Relaxed structures from a DFT study of a free-standing (001) film of 6 cation layers cut from polar orthorhombic (Pca21) Hf0.5Zr0.5O2; polar axis c, Hf and Zr in alternate planes, with 1 H2O taken up on each face per 26 Å² cell, faces named by its polarization as cut

They can include metastable forms, forms that only their symmetry keeps from distorting, and reference structures, such as a clean host or a free molecule. Many lattices were held, and may come from another functional. Learned potentials proposed many of the starting structures, and made any amorphous part.

A film (4 H, 6 Hf, 26 O and 6 Zr atoms), relaxed in r2SCAN+rVV10:
42
Lattice="5.0381 0 0 -0.0016 5.2489 0 0 0 31.5" pbc="T T F"
H 2.036 0.367 6.978
O 2.333 0.757 7.803
H 3.764 1.221 7.972
O 4.565 1.702 8.371
O 0.212 4.335 8.408
Hf 1.018 0.655 9.361
Zr 4.029 3.369 9.552
O 2.462 1.974 10.334
O 2.525 4.617 10.337
O 0.021 2.105 10.86
O 5.002 4.738 10.934
Hf 3.553 0.773 11.754
Zr 1.462 3.377 11.776
O 2.975 2.51 12.799
O 2.104 5.129 12.833
O 4.618 0.721 13.525
O 0.453 3.337 13.568
Zr 3.977 2.459 14.599
Hf 1.05 5.088 14.596
O 2.478 1.115 15.486
O 2.543 3.762 15.493
O 0.024 1.223 16.005
O 4.997 3.869 16.013
Zr 1.457 2.525 16.899
Hf 3.568 5.145 16.903
O 2.97 1.644 17.933
O 2.098 4.26 17.975
O 0.45 2.472 18.697
O 4.623 5.101 18.667
Zr 3.98 1.601 19.725
Hf 1.031 4.204 19.745
O 2.483 0.24 20.567
O 2.538 2.873 20.639
O 0.006 0.359 21.164
O 4.979 3.002 21.165
Zr 1.509 1.606 21.949
Hf 3.534 4.32 22.137
O 2.734 0.642 23.091
O 2.043 3.275 23.129
H 1.241 3.754 23.527
O 4.848 4.212 23.696
H 4.55 4.601 24.522

A film (4 H, 6 Hf, 26 O and 6 Zr atoms), relaxed in r2SCAN+rVV10:
42
Lattice="5.0381 0 0 -0.0016 5.2489 0 0 0 30.9" pbc="T T F"
H 0.631 1.153 7.011
O 4.986 0.672 7.482
H 3.902 4.022 7.53
O 2.433 0.168 7.821
O 4.497 3.385 7.968
Zr 3.464 1.576 8.688
Hf 0.938 4.638 8.943
O 1.996 2.891 9.264
O 4.825 0.865 10.058
O 2.317 0.501 10.386
O 0.022 3.684 10.682
Zr 1.266 2.146 11.232
Hf 3.84 5.015 11.669
O 2.623 3.373 12.083
O 4.962 1.315 12.639
O 2.446 0.924 13.024
O 4.751 4.096 13.314
Zr 3.461 2.554 13.931
Hf 0.935 0.189 14.267
O 2.137 3.819 14.787
O 4.872 1.692 15.263
O 2.38 1.38 15.713
O 4.928 4.404 15.813
Zr 1.154 2.995 16.573
Hf 3.832 0.459 16.886
O 2.438 4.308 17.442
O 0.361 1.462 17.862
O 0.028 4.037 18.291
O 2.975 1.333 18.626
Hf 1.47 5.217 19.171
Zr 4.291 2.6 19.588
O 2.794 3.963 20.083
O 0.746 1.435 20.492
O 0.408 4.164 20.858
O 3.418 1.825 21.481
Zr 2.002 3.239 21.928
Hf 4.734 0.385 22.123
O 3.281 4.48 22.758
O 0.78 1.892 23.164
O 0.858 4.479 23.452
H 0.367 2.538 23.756
H 1.562 4.968 23.889
